Relaxed surfaces of Y2GeO5 (C2/c)

Miller indices refer to the conventional cell with roughly a = 14.8 Å, b = 6.8 Å, c = 10.5 Å, beta = 121.9°. A slab's termination, or an adsorbate's site, needn't be the most stable one. Unless it was free, the lattice is the bulk crystal's, which may come from another functional.

A (10-1) slab (8 Ge, 40 O and 16 Y atoms), relaxed in r2SCAN:
64
Lattice="6.8383 0 0 0 12.8957 0 0 0 25.1255" pbc="T T F"
O 3.908 5.195 7.613
O 6.349 11.643 7.613
O 5.082 2.408 7.804
O 5.175 8.856 7.804
Y 5.088 0.33 8.371
Y 5.17 6.777 8.371
Ge 4.223 3.739 8.505
Ge 6.034 10.187 8.505
O 0.398 6.29 8.638
O 3.021 12.738 8.638
O 2.761 3.193 9.339
O 0.659 9.641 9.339
Y 0.739 4.259 9.441
Y 2.68 10.707 9.441
O 5.327 4.423 9.759
O 4.93 10.87 9.759
O 0.488 2.039 10.17
O 2.931 8.487 10.17
Y 2.558 1.144 10.369
Y 0.861 7.592 10.369
O 4.819 0.892 10.589
O 5.439 7.34 10.589
O 0.713 5.378 11.255
O 2.707 11.826 11.255
Ge 6.201 1.623 11.441
Ge 4.057 8.071 11.441
Y 5.179 5.106 11.907
Y 5.078 11.554 11.907
O 6.734 0.195 12.292
O 3.523 6.643 12.292
O 5.843 2.947 12.492
O 4.414 9.395 12.492
O 2.424 1.381 12.633
O 0.995 7.829 12.633
O 3.315 4.134 12.834
O 0.104 10.582 12.834
Y 1.659 5.67 13.218
Y 1.76 12.118 13.218
Ge 2.781 2.706 13.684
Ge 0.638 9.153 13.684
O 6.126 5.398 13.87
O 4.132 11.846 13.87
O 1.4 3.437 14.537
O 2.02 9.885 14.537
Y 5.977 3.184 14.757
Y 4.28 9.632 14.757
O 3.907 2.29 14.956
O 6.351 8.737 14.956
O 1.511 6.354 15.366
O 1.908 12.802 15.366
Y 4.158 0.069 15.684
Y 6.099 6.517 15.684
O 6.18 1.136 15.787
O 4.078 7.584 15.787
O 6.44 4.487 16.487
O 3.818 10.934 16.487
Ge 0.804 0.59 16.62
Ge 2.615 7.038 16.62
Y 1.669 3.999 16.755
Y 1.751 10.447 16.755
O 1.663 1.921 17.322
O 1.756 8.368 17.322
O 2.93 5.582 17.512
O 0.489 12.029 17.512

A (20-1) slab (8 Ge, 40 O and 16 Y atoms), relaxed in r2SCAN:
64
Lattice="6.8383 0 0 3.4192 9.0902 0 0 0 30.3184" pbc="T T F"
O 3.648 1.116 8.083
O 6.471 6.255 8.785
O 2.824 3.684 9.148
Y 8.55 5.664 9.188
O 8.555 7.931 9.206
Ge 3.976 2.313 9.264
Y 6.434 8.456 9.314
O 0.871 0.224 9.64
O 5.558 2.905 9.821
O 3.579 6.483 10.165
Ge 3.093 8.192 10.248
Y 1.096 2.384 10.335
Y 5.406 5.236 10.358
O 3.305 1.494 10.73
O 7.585 4.625 10.803
O 5.976 7.338 11.297
O 9.306 8.757 11.775
O 7.383 2.294 12.374
Y 4.994 1.689 12.504
O 5.322 4.358 12.58
Y 7.58 4.527 13.044
Ge 6.113 7.747 12.969
O 2.736 5.599 13.116
O 3.432 0.204 13.348
O 3.298 2.868 13.531
Ge 3.943 4.488 13.693
O 7.152 6.597 13.779
Y 9.195 7.728 13.819
O 4.655 7.901 13.956
Y 1.549 1.391 14.163
O 6.063 0.881 14.335
O 7.844 3.475 15.02
O 4.424 4.97 15.298
O 9.482 7.564 15.984
Y 4.968 7.055 16.155
O 1.236 0.545 16.363
Y 5.776 0.717 16.5
O 3.733 1.849 16.539
Ge 7.363 3.957 16.626
O 6.718 5.577 16.787
O 6.851 8.241 16.971
O 6.155 2.847 17.203
Ge 2.694 0.699 17.349
Y 4.16 3.919 17.275
O 1.902 4.087 17.739
Y 8.413 6.756 17.815
O 3.964 6.152 17.944
O 9.306 8.779 18.543
O 2.557 1.108 19.022
O 4.166 3.821 19.515
O 6.725 6.952 19.589
Y 1.987 3.21 19.961
Y 4.515 6.062 19.984
Ge 6.512 0.254 20.071
O 6.998 1.963 20.153
O 2.139 5.541 20.498
O 4.29 8.222 20.679
Y 6.434 9.08 21.005
O 5.136 0.514 21.112
Y 5.131 2.782 21.13
Ge 7.395 6.133 21.055
O 6.243 4.762 21.171
O 3.051 2.191 21.533
O 7.067 7.33 22.235

A (110) slab (8 Ge, 40 O and 16 Y atoms), relaxed in r2SCAN:
64
Lattice="8.1849 0 0 -3.1612 9.1831 0 0 0 26.3689" pbc="T T F"
O 0.21 5.529 7.508
O 5.727 0.689 7.941
O 3.118 6.897 7.999
O 2.655 3.695 8.061
O 2.228 0.112 8.255
Ge 1.018 4.257 8.299
Y 3.877 1.548 8.629
Y 4.185 5.204 8.693
O 0.104 2.853 8.787
Ge 2.897 8.41 8.802
Y -0.445 7.237 8.863
O 6.077 5.872 9.543
O 4.926 3.253 9.693
Y 0.881 0.901 9.794
O 1.36 8.317 9.754
O 4.269 8.56 9.91
O 0.743 5.162 10.067
Y -1.287 3.832 10.3
O 2.879 1.59 10.653
O 3.474 5.51 10.786
O -1.287 8.171 10.864
O -0.326 2.088 11.413
Ge 1.831 5.474 11.429
Y 5.143 7.066 11.426
Y 0.559 8.889 11.771
Y 3.88 3.124 11.871
O 5.232 1.337 12.207
O 5.821 4.435 12.182
O 1.432 6.88 12.334
Ge 6.923 1.191 12.572
O 1.965 4.158 12.565
O 4.269 8.716 12.767
O 5.698 6.718 13.602
O 2.978 2.093 13.804
Ge 6.205 5.06 13.797
O 0.35 8.554 14.035
O 7.307 1.816 14.187
O -0.289 4.914 14.162
Y 1.064 3.127 14.497
Y 1.223 6.545 14.598
Ge 3.112 0.777 14.94
Y 4.824 8.368 14.943
O 5.27 4.163 14.956
O 3.069 7.263 15.505
O 1.47 0.741 15.583
O 2.065 4.661 15.715
Y 6.23 2.419 16.069
O 4.2 1.089 16.302
O 5.698 6.874 16.459
Y 4.063 5.35 16.575
O 0.423 7.117 16.615
O 0.018 2.998 16.676
O 7.051 0.379 16.826
Y 2.227 8.198 17.506
O 4.839 3.398 17.582
Ge -1.115 7.024 17.567
Y 0.758 1.047 17.676
Y 1.066 4.703 17.74
Ge 3.925 1.994 18.07
O 2.715 6.139 18.114
O 2.288 2.556 18.308
O -0.783 5.562 18.427
O -1.336 8.537 18.37
O 4.733 0.722 18.86

A (11-1) slab (8 Ge, 40 O and 16 Y atoms), relaxed in r2SCAN with the first 24 atoms held:
64
Lattice="8.1849 0 0 -0.3045 9.7072 0 0 0 26.4234" pbc="T T F"
O 1.728 6.227 11.126
Y 2.597 4.084 11.346
Y 6.493 8.898 11.435
O 4.405 5.31 11.601
Ge 3.728 1.155 11.971
O 5.424 0.894 12.217
O 7.453 3.539 12.165
Y 3.409 7.308 12.23
O 2.515 9.402 12.259
Y 6.253 5.365 12.804
O 2.987 2.438 12.901
O 5.431 7.516 13.085
O 7.473 9.4 13.339
O 2.037 4.771 13.522
Y 6.956 1.844 13.62
O 7.784 6.315 14.206
O 2.204 7.515 14.164
Y 1.31 9.608 14.194
O 5.755 3.67 14.259
Ge 1.296 6.054 14.453
O 0.619 1.899 14.823
Y 6.411 8.018 14.989
Y 2.427 3.125 15.078
O 3.296 0.982 15.297
O 2.334 2.141 7.794
O 4.755 7.06 7.925
Y 1.688 4.214 8.082
O 5.398 0.32 8.455
O 0.438 5.926 8.542
Y 4.408 2.206 8.593
Ge 4.233 8.522 8.711
O 2.545 8.899 8.691
O 3.515 4.356 9.095
Y 1.487 0.643 9.346
O 6.185 3.47 9.468
Y 5.26 5.712 9.527
O 0.912 3.39 9.913
Ge 0.4 6.739 10.075
O 0.111 8.47 10.092
O 3.271 1.752 10.379
O 4.639 7.973 10.41
Ge 7.494 2.922 10.515
O 7.751 1.194 10.592
O 7.032 6.283 10.878
O 6.177 0.926 15.546
O 5.457 6.015 15.831
Ge 5.715 4.286 15.909
O 1.753 5.457 16.045
O 0.08 8.943 16.013
Ge 4.624 0.47 16.349
O 4.608 8.446 16.332
O 4.112 3.819 16.51
Y 7.949 1.497 16.896
O 7.023 3.739 16.956
Y 3.536 6.566 17.078
O 1.508 2.853 17.328
O 2.174 8.017 17.733
Ge 0.487 8.394 17.712
Y 0.616 5.003 17.831
O 4.586 1.283 17.881
O 7.811 6.889 17.969
Y 3.336 2.994 18.341
O 0.269 0.149 18.498
O 2.689 5.068 18.63
